Relaxed structures: amorphous Sb25Ge23Te42Se10

A learned potential made each cell by melting and quenching, and DFT then relaxed it at 0 K.

A cell of the glass, with its volume free (Ge22Sb24Se10Te41), relaxed in r2SCAN+rVV10:
97
Lattice="14.5975 0 0 0 14.5975 0 0 0 14.5975" pbc="T T T"
Sb 6.838 12.922 0.056
Ge 5.376 8.754 0.155
Te 6.354 2.384 0.551
Sb 14.435 4.292 0.67
Ge 0.894 7.915 0.72
Te 8.54 10.659 0.807
Ge 13.618 13.503 0.839
Sb 2.256 11.454 0.886
Ge 2.068 1.107 1.007
Ge 5.999 6.464 0.955
Ge 4.622 4.283 1.815
Te 2.05 5.795 2.024
Te 5.18 10.492 2.157
Se 1.181 13.591 2.181
Te 9.729 0.676 2.297
Te 12.884 6.158 2.294
Se 8.97 4.319 2.438
Sb 9.896 6.765 2.534
Te 14.286 2.149 2.645
Ge 11.035 3.047 2.558
Te 1.298 9.794 3.032
Te 3.769 1.692 3.118
Sb 11.807 9.65 3.116
Te 6.869 7.322 3.362
Sb 3.834 8.388 3.706
Ge 11.599 12.354 3.788
Sb 7.497 1.507 3.972
Sb 6.06 4.673 4.24
Te 7.128 13.323 4.343
Sb 14.153 4.685 4.51
Ge 1.73 2.526 4.618
Te 9.619 10.645 4.624
Ge 13.903 14.402 4.771
Sb 3.103 12.992 4.894
Se 10.365 6.615 5.113
Ge 12.047 8.375 5.432
Sb 11.536 3.793 5.577
Te 3.71 5.447 5.594
Ge 10.272 14.33 5.628
Te 13.21 12.093 5.934
Te 14.479 7.219 5.976
Te 4.871 9.545 6.096
Ge 5.286 13.923 6.081
Se 8.897 1.774 6.156
Te 1.494 0.247 6.289
Te 4.962 1.912 6.498
Te 12.449 1.226 6.638
Sb 2.514 10.924 6.842
Te 7.222 5.603 7.689
Sb 10.208 12.422 7.714
Te 11.742 9.23 7.935
Ge 4.599 6.317 8.028
Se 11.462 4.974 8.057
Ge 9.857 7.126 8.053
Ge 5.648 12.834 8.261
Te 7.623 11.138 8.456
Sb 6.822 2.557 8.595
Sb 13.507 6.79 8.651
Se 3.589 11.874 9.007
Te 1.116 4.705 9.134
Te 1.284 8.742 9.376
Te 9.852 0.009 9.49
Te 4.451 4.038 9.725
Te 13.914 12.701 9.773
Te 5.936 0.054 10.143
Te 12.667 2.175 10.2
Ge 7.43 6.276 10.325
Te 2.474 1.08 10.437
Se 9.617 7.24 10.505
Te 5.614 8.317 10.519
Ge 1.676 6.622 10.872
Ge 8.044 12.946 10.925
Te 10.498 11.147 11.35
Sb 12.058 14.085 11.406
Te 8.751 2.974 11.467
Sb 12.543 8.962 11.531
Sb 0.686 2.959 11.606
Sb 0.351 10.676 11.585
Sb 11.31 4.101 11.872
Sb 4.129 6.201 11.987
Ge 1.886 13.557 12.04
Ge 6.867 4.752 12.338
Se 5.821 11.698 12.578
Sb 4.818 2.055 12.716
Te 14.35 6.531 12.676
Sb 7.246 9.393 12.852
Te 14.572 0.432 13.307
Se 8.777 14.09 13.265
Te 2.972 8.764 13.614
Te 2.857 3.825 13.67
Te 8.181 6.478 13.997
Te 3.831 14.23 13.959
Sb 10.865 11.5 14.114
Te 11.768 8.764 14.24
Ge 8.963 1.854 14.332
Te 11.831 2.753 14.381
Se 14.398 11.348 14.373

A cell of the glass, with its volume free (Ge24Sb26Se10Te43), relaxed in r2SCAN+rVV10:
103
Lattice="14.9247 0 0 0 14.9247 0 0 0 14.9247" pbc="T T T"
Se 4.229 1.465 0.018
Ge 9.704 11.054 0.23
Te 0.033 0.045 0.454
Te 7.346 9.576 0.533
Te 0.516 8.366 0.554
Sb 1.681 12.639 0.648
Sb 5.608 11.868 0.911
Te 14.506 4.045 1.006
Te 6.816 4.468 1.282
Te 10.783 0.592 1.43
Ge 12.568 9.495 1.508
Sb 9.508 6.292 1.756
Ge 5.49 6.856 1.836
Sb 12.625 13.469 2.059
Te 3.569 9.448 2.211
Se 3.374 13.875 2.241
Te 12.199 6.822 2.711
Te 10.677 11.21 2.828
Sb 7.226 0.806 3.015
Sb 3.265 5.414 3.048
Sb 8.593 8.706 3.242
Te 3.772 2.656 3.28
Sb 1.025 8.796 3.411
Te 6.955 12.141 3.358
Sb 0.304 5.36 3.548
Te 0.368 11.631 3.657
Sb 6.837 3.499 3.924
Te 9.683 4.384 4.003
Te 0.146 2.525 4.076
Sb 12.194 2.007 4.157
Ge 2.849 12.515 4.178
Te 6.367 7.404 4.42
Sb 4.71 10.519 4.609
Te 13.055 14.346 4.807
Te 8.82 14.756 5.187
Ge 12.015 7.279 5.259
Sb 5.868 14.509 5.31
Se 13.435 9.158 5.367
Ge 3.553 2.975 5.922
Se 9.797 7.89 5.874
Te 2.486 14.458 5.933
Te 3.859 5.612 6.146
Ge 8.55 5.696 6.206
Te 2.565 9.134 6.222
Ge 1.139 5.523 6.384
Se 12.913 5.576 6.646
Se 11.51 2.214 6.811
Ge 8.839 1.965 6.892
Sb 1.056 2.822 6.993
Sb 1.018 11.298 7.126
Te 5.572 1.854 7.169
Ge 10.794 4.542 7.273
Te 10.959 11.867 7.373
Sb 8.455 10.607 7.551
Sb 13.982 9.303 7.998
Te 6.483 12.523 8.232
Ge 0.812 7.189 8.306
Ge 3.888 13.928 8.295
Te 6.884 7.408 8.625
Sb 4.579 9.914 8.882
Te 8.525 0.379 9.105
Se 2.609 11.795 9.225
Te 14.699 14.912 9.375
Te 2.613 3.227 9.494
Te 11.094 8.053 9.516
Ge 14.727 3.18 9.805
Ge 2.627 8.114 9.766
Ge 11.69 12.588 9.773
Sb 11.946 0.34 9.943
Te 11.117 3.963 9.989
Ge 2.986 0.637 10.153
Te 14.211 5.943 10.163
Sb 8.627 9.358 10.151
Se 6.883 3.861 10.29
Te 14.041 11.595 10.456
Ge 8.91 2.491 10.629
Ge 7.988 6.07 10.596
Te 4.028 6.148 10.904
Se 5.188 0.669 11.311
Ge 10.431 6.204 11.385
Te 5.551 10.338 11.501
Te 10.191 11.539 11.681
Ge 1.006 0.302 11.798
Te 1.51 8.867 12.058
Sb 12.456 9.817 12.133
Te 14.873 2.776 12.456
Sb 0.997 5.947 12.517
Te 11.512 0.027 12.762
Ge 6.581 3.889 12.882
Sb 4.494 8.063 12.936
Ge 14.014 13.755 13.025
Sb 3.879 3.267 13.091
Te 7.154 6.534 13.157
Sb 8.748 2.146 13.343
Se 3.131 12.883 13.331
Ge 4.776 14.617 13.444
Te 10.729 3.992 14.02
Te 7.09 13.638 14.156
Te 13.297 11.493 14.405
Sb 13.739 6.311 14.459
Ge 12.528 2.006 14.57
Te 10.729 8.556 14.609
Te 3.202 5.391 14.878

A cell of the glass, with its volume free (Ge22Sb24Se10Te41), relaxed in r2SCAN+rVV10:
97
Lattice="14.6959 0 0 0 14.6959 0 0 0 14.6959" pbc="T T T"
Te 11.721 0.756 0.01
Ge 3.275 9.112 0.286
Te 5.097 3.042 0.354
Te 1.724 6.826 0.69
Te 1.185 14.265 0.908
Ge 5.903 0.67 1.22
Sb 8.304 8.493 1.181
Te 8.911 12.662 1.239
Te 14.461 3.739 1.656
Sb 14.688 8.99 1.689
Sb 6.564 10.796 1.709
Te 12.981 11.642 1.678
Se 5.052 8.2 1.838
Sb 8.508 0.723 1.974
Ge 12.563 1.983 2.141
Te 2.735 10.955 2.325
Te 12.346 7.291 2.421
Sb 6.168 5.384 2.796
Ge 0.372 12.745 3.021
Sb 8.946 6.362 3.081
Ge 10.9 12.727 3.178
Te 4.303 14.652 3.163
Se 3.252 3.837 3.346
Ge 1.128 1.939 3.385
Te 10.834 3.355 3.522
Se 7.022 3.078 3.801
Ge 13.576 5.065 3.928
Te 13.354 0.339 4.029
Ge 4.831 2.23 4.316
Te 1.167 6.771 4.274
Sb 4.138 9.08 4.263
Se 10.408 10.584 4.351
Te 6.784 10.22 4.519
Te 8.379 0.082 4.716
Ge 10.927 1.294 5.359
Te 5.497 6.448 5.415
Te 0.043 10.193 5.392
Te 0.282 2.966 5.744
Sb 2.671 4.523 5.838
Sb 8.22 7.272 5.792
Te 1.578 13.738 5.83
Sb 3.027 11.267 6.212
Sb 9.388 12.13 6.164
Te 12.038 7.41 6.329
Ge 0.086 7.758 6.514
Se 4.349 2.39 6.591
Te 8.787 4.555 6.639
Te 5.441 12.782 6.582
Te 11.963 13.332 6.895
Ge 13.433 11.232 7.398
Te 12.136 2.67 7.813
Ge 11.964 9.343 8.128
Te 5.328 8.823 8.354
Te 9.517 10.26 8.424
Sb 1.693 14.323 8.524
Sb 4.62 14.42 8.683
Te 8.665 14.429 8.719
Sb 3.355 5.435 8.936
Sb 2.858 10.059 8.939
Se 1.596 3.517 8.95
Ge 9.691 5.274 8.982
Sb 12.405 5.716 9.085
Ge 6.677 11.06 9.087
Sb 1.336 7.52 9.263
Ge 10.363 1.606 9.399
Te 0.155 12.005 9.486
Se 7.956 6.739 9.682
Ge 10.514 12.663 9.806
Sb 13.927 0.761 9.978
Se 9.073 3.374 10.417
Te 12.504 8.319 10.449
Te 4.828 12.37 10.677
Ge 0.208 3.17 10.876
Te 4.961 2.126 11.123
Se 11.524 0.565 11.253
Ge 7.686 10.073 11.269
Te 12.821 4.576 11.701
Sb 3.997 5.251 11.776
Sb 9.095 7.793 11.843
Te 2.917 7.974 11.767
Sb 6.957 14.252 11.899
Te 1.079 14.484 11.975
Te 9.085 12.185 12.154
Ge 10.547 2.862 12.734
Ge 6.755 3.378 12.859
Te 1.793 3.887 12.931
Ge 0.54 7.169 12.931
Ge 3.359 1.47 13.243
Te 5.921 9.824 13.241
Se 8.329 1.509 13.446
Te 14.444 9.688 13.65
Sb 6.927 7.172 13.721
Sb 13.747 13.471 13.988
Te 5.224 13.597 14.109
Sb 11.815 6.851 14.361
Te 10.522 9.394 14.428
Te 9.674 5.007 14.579

A cell of the glass, with its volume free (Ge24Sb26Se10Te43), relaxed in r2SCAN+rVV10:
103
Lattice="14.7434 0 0 0 14.7434 0 0 0 14.7434" pbc="T T T"
Se 13.471 14.288 0.015
Sb 10.327 8.535 0.058
Te 3.104 7.672 0.31
Sb 7.182 9.072 0.644
Te 4.121 11.631 0.736
Ge 12.86 1.9 0.799
Te 5.771 4.376 0.848
Te 9.833 5.839 0.856
Se 5.958 0.359 1.219
Sb 12.738 11.863 1.233
Sb 0.638 8.397 1.62
Te 9.795 13.234 1.646
Ge 2.1 0.934 1.694
Sb 8.452 1.229 2.017
Ge 3.18 5.242 1.996
Ge 4.665 9.224 2.005
Se 0.224 2.556 2.096
Ge 7.94 11.226 2.198
Sb 1.689 12.618 2.285
Ge 7.342 5.996 2.476
Te 11.878 9.068 2.666
Te 11.335 1.668 2.998
Sb 5.907 12.917 3.092
Te 3.751 2.499 3.298
Te 0.482 6.055 3.457
Te 1.9 9.892 3.741
Ge 9.554 9.932 3.667
Se 7.729 3.862 3.825
Te 13.774 12.803 3.826
Te 4.61 6.556 3.95
Ge 10.524 13.717 4.291
Te 11.549 4.893 4.427
Sb 14.413 1.624 4.615
Te 3.121 13.682 4.568
Te 5.954 10.355 4.747
Te 8.751 7.665 4.773
Te 7.791 14.364 4.881
Ge 5.502 4.201 5.119
Ge 14.209 10.375 5.113
Ge 2.106 6.743 5.515
Se 10.196 11.272 5.536
Sb 2.42 1.799 5.695
Sb 11.418 7.408 5.799
Sb 13.909 4.178 5.931
Ge 9.251 4.238 5.966
Ge 3.488 11.36 6.077
Sb 7.648 11.934 6.516
Te 10.21 1.669 6.737
Te 2.51 4.427 6.982
Se 6.357 1.889 7.075
Te 6.435 5.831 7.267
Te 0.697 11.627 7.302
Se 13.909 0.483 7.443
Te 14.609 7.321 7.442
Te 3.717 8.571 7.395
Te 4.894 13.136 7.625
Sb 12.639 2.697 8.178
Te 10.641 5.855 8.203
Te 8.02 9.126 8.222
Ge 1.305 9.288 8.355
Ge 8.211 1.41 8.566
Ge 1.438 0.779 8.684
Sb 5.554 3.623 8.893
Se 9.608 12.747 8.968
Ge 5.547 9.589 9.154
Ge 8.224 6.579 9.277
Te 11.815 9.701 9.445
Te 0.599 3.198 9.77
Sb 3.529 6.24 9.794
Sb 13.104 13.27 9.782
Ge 7.606 13.919 9.806
Ge 5.747 12.001 9.852
Ge 9.328 10.624 10.3
Sb 8.079 3.464 10.361
Te 4.612 0.805 10.576
Sb 0.646 6.358 10.684
Sb 11.937 7.038 10.787
Te 11.712 0.689 11.035
Se 5.167 8.004 11.006
Te 1.12 9.217 10.971
Te 0.7 14.193 11.013
Te 3.441 11.675 11.06
Sb 13.038 11.042 11.727
Te 9.332 7.706 11.933
Te 4.394 4.545 12.03
Sb 14.106 2.061 12.1
Te 11.861 4.118 12.107
Se 8.137 14.448 12.182
Sb 6.694 1.999 12.453
Te 6.981 10.348 12.843
Ge 4.3 9.807 12.865
Sb 3.74 14.224 12.895
Te 10.652 11.84 13.006
Ge 8.788 5.223 13.127
Te 1.028 5.104 13.289
Sb 6.131 6.246 13.548
Te 13.01 7.977 13.527
Ge 11.118 14.474 13.701
Sb 6.333 13.253 14.046
Te 2.793 1.951 14.12
Te 9.055 2.496 14.316
Sb 13.153 5.244 14.357
Te 0.387 11.022 14.653

A cell of the glass, with its volume free (Ge22Sb24Se10Te41), relaxed in r2SCAN+rVV10:
97
Lattice="14.5991 0 0 0 14.5991 0 0 0 14.5991" pbc="T T T"
Sb 2.955 13.283 0.117
Te 14.497 2.364 0.335
Sb 0.457 7.878 0.572
Te 11.525 8.471 0.573
Ge 8.7 8.467 0.799
Te 8.03 2.722 1.022
Te 11.751 14.385 1.114
Te 14.055 11.226 1.215
Te 6.711 10.933 1.341
Te 5.48 13.869 1.527
Te 3.872 1.692 1.619
Ge 5.684 3.842 1.676
Sb 10.019 12.323 2.014
Te 13.092 6.291 2.055
Ge 2.995 6.229 2.195
Sb 5.548 7.073 2.306
Sb 14.497 13.786 2.409
Sb 4.305 9.758 2.504
Ge 8.827 0.714 2.738
Sb 1.151 4.342 2.804
Se 1.707 8.232 2.897
Sb 11.731 10.078 3.101
Te 2.333 12.287 3.37
Te 9.806 5.026 3.552
Te 9.183 8.588 3.555
Se 12.691 2.296 3.803
Ge 7.603 10.874 3.915
Ge 10.267 2.437 4.014
Sb 2.133 1.87 4.109
Te 6.227 3.848 4.392
Se 13.387 13.132 4.673
Se 7.478 0.808 4.834
Sb 13.519 7.449 4.774
Sb 6.137 13.146 4.921
Sb 5.891 6.676 5.138
Te 5.306 9.893 5.185
Te 0.698 5.25 5.407
Ge 9.911 13.21 5.435
Ge 13.21 0.751 5.54
Ge 11.277 6.065 5.522
Ge 3.966 3.262 5.647
Sb 3.186 13.937 5.551
Te 1.405 9.996 6.123
Te 11.267 10.96 6.252
Sb 9.642 2.541 6.624
Sb 3.492 5.767 6.722
Te 0.686 1.594 6.804
Te 12.108 3.997 6.982
Sb 8.772 9.941 7.144
Te 7.852 12.78 7.209
Te 11.219 0.294 7.27
Se 10.07 7.218 7.289
Te 4.724 1.469 7.407
Ge 2.042 12.203 7.36
Se 14.015 7.084 7.802
Ge 0.3 9.245 8.344
Te 4.253 12.004 8.692
Te 6.243 8.305 8.949
Te 14.508 12.856 8.874
Ge 11.86 7.523 9.102
Te 5.25 5.017 9.262
Ge 12.886 10.535 9.274
Te 1.586 4.513 9.493
Te 9.088 4.62 9.542
Ge 11.689 4.936 9.535
Ge 9.208 10.379 9.835
Sb 3.824 2.634 9.939
Ge 12.626 2.605 10.143
Ge 4.377 9.795 10.098
Te 2.083 8.525 10.24
Te 10.7 12.57 10.262
Te 7.155 0.987 10.467
Se 7.189 11.502 10.591
Ge 7.38 6.924 11.121
Ge 3.524 5.999 11.272
Ge 8.419 13.457 11.263
Ge 14.58 3.621 11.378
Sb 1.201 11.728 11.39
Te 9.698 8.339 11.478
Te 13.627 9.978 11.903
Sb 8.675 3.581 12.109
Te 4.219 13.756 12.212
Te 11.182 2.121 12.37
Te 13.55 5.756 12.603
Sb 5.179 10.366 12.65
Sb 1.67 2.103 12.808
Se 0.226 13.73 12.817
Te 4.085 3.765 12.902
Te 5.554 7.592 13.116
Sb 6.293 0.803 13.365
Te 9.541 5.833 13.623
Sb 12.621 12.41 13.575
Se 8.316 13.73 13.62
Te 2.618 10.472 13.998
Te 9.932 10.781 14.163
Sb 12.051 4.132 14.325
Se 2.229 6.153 14.478

A cell of the glass, with its volume free (Ge24Sb26Se10Te43), relaxed in r2SCAN+rVV10:
103
Lattice="14.9113 0 0 0 14.9113 0 0 0 14.9113" pbc="T T T"
Se 3.796 5.144 0.036
Sb 11.258 14.389 0.039
Se 7.59 6.519 0.148
Te 13.686 3.263 0.514
Te 2.527 1.478 0.647
Te 14.519 12.783 0.9
Sb 12.317 6.759 1.025
Ge 2.21 7.031 1.012
Sb 11.011 9.343 1.092
Se 6.688 0.426 1.212
Ge 6.69 8.885 1.191
Ge 9.305 3.609 1.299
Ge 4.544 10.573 1.659
Te 10.697 1.35 2.135
Ge 3.566 3.636 2.06
Sb 14.773 1.32 2.536
Ge 5.775 2.367 2.466
Te 10.011 12.611 2.622
Sb 3.849 13.987 2.904
Te 0.895 5.795 2.951
Te 10.636 5.783 3.15
Te 4.86 7.026 3.052
Ge 8.571 14.8 3.121
Se 7.751 3.486 3.229
Te 13.078 9.308 3.157
Te 2.171 10.268 3.187
Te 8.295 9.124 3.321
Te 5.946 12.18 3.429
Te 13.573 3.264 4.341
Sb 7.319 6.627 4.496
Te 4.695 1.224 4.643
Sb 1.567 2.542 4.619
Ge 3.134 5.425 4.571
Ge 11.71 7.642 4.662
Sb 1.861 12.72 4.661
Sb 4.352 9.423 5.054
Sb 9.254 11.8 5.296
Te 13.122 14.317 5.364
Sb 11.506 1.698 5.619
Te 5.641 4.336 6.245
Te 13.385 6.385 6.248
Te 8.728 14.706 6.213
Te 2.434 7.636 6.272
Se 10.319 8.731 6.267
Se 9.624 4.651 6.421
Ge 11.654 12.412 6.375
Se 1.254 0.754 6.492
Te 13.706 10.746 6.563
Sb 5.857 13.24 6.562
Te 6.824 8.304 6.784
Te 3.376 11.658 6.857
Ge 11.666 4.964 7.681
Te 1.087 4.539 7.813
Sb 8.106 3.095 7.882
Ge 5.813 6.207 8.007
Sb 2.855 2.238 8.069
Ge 12.13 8.712 8.06
Sb 12.646 2.509 8.188
Te 7.528 11.566 8.171
Ge 3.651 7.233 8.592
Te 5.205 0.14 8.702
Sb 0.264 11.99 8.689
Ge 11.239 12.834 8.753
Sb 8.878 14.043 9.017
Sb 13.443 14.2 9.431
Te 14.818 7.883 9.481
Te 10.32 2.067 9.703
Te 10.738 6.436 9.663
Te 4.309 9.495 9.655
Te 10.786 10.497 9.807
Sb 7.297 5.047 9.948
Sb 1.966 5.882 10.175
Te 4.755 3.763 10.34
Te 1.614 1.181 10.407
Ge 3.409 13.941 10.469
Sb 14.082 10.379 10.833
Te 13.933 4.072 11.238
Sb 6.39 1.609 11.411
Te 7.979 8.243 11.485
Se 6.004 12.006 11.547
Sb 12.828 6.688 11.706
Ge 2.72 8.584 11.657
Te 12.914 13.176 12.038
Te 1.513 10.951 12.437
Se 4.519 0.172 12.497
Ge 6.645 10.124 12.748
Ge 6.189 6.485 12.96
Te 9.183 0.284 13.094
Sb 2.861 3.208 13.337
Sb 12.966 1.266 13.434
Se 6.514 3.206 13.475
Ge 0.357 4.291 13.484
Sb 0.25 14.264 13.518
Te 10.881 5.572 13.682
Te 4.585 8.698 13.707
Te 12.68 9.719 13.69
Te 0.453 6.864 13.827
Ge 6.049 13.249 13.765
Ge 9.367 7.852 13.915
Ge 8.074 1.95 14.754
Te 8.017 10.953 14.777
Ge 0.22 10.223 14.851
Te 3.662 12.421 14.883
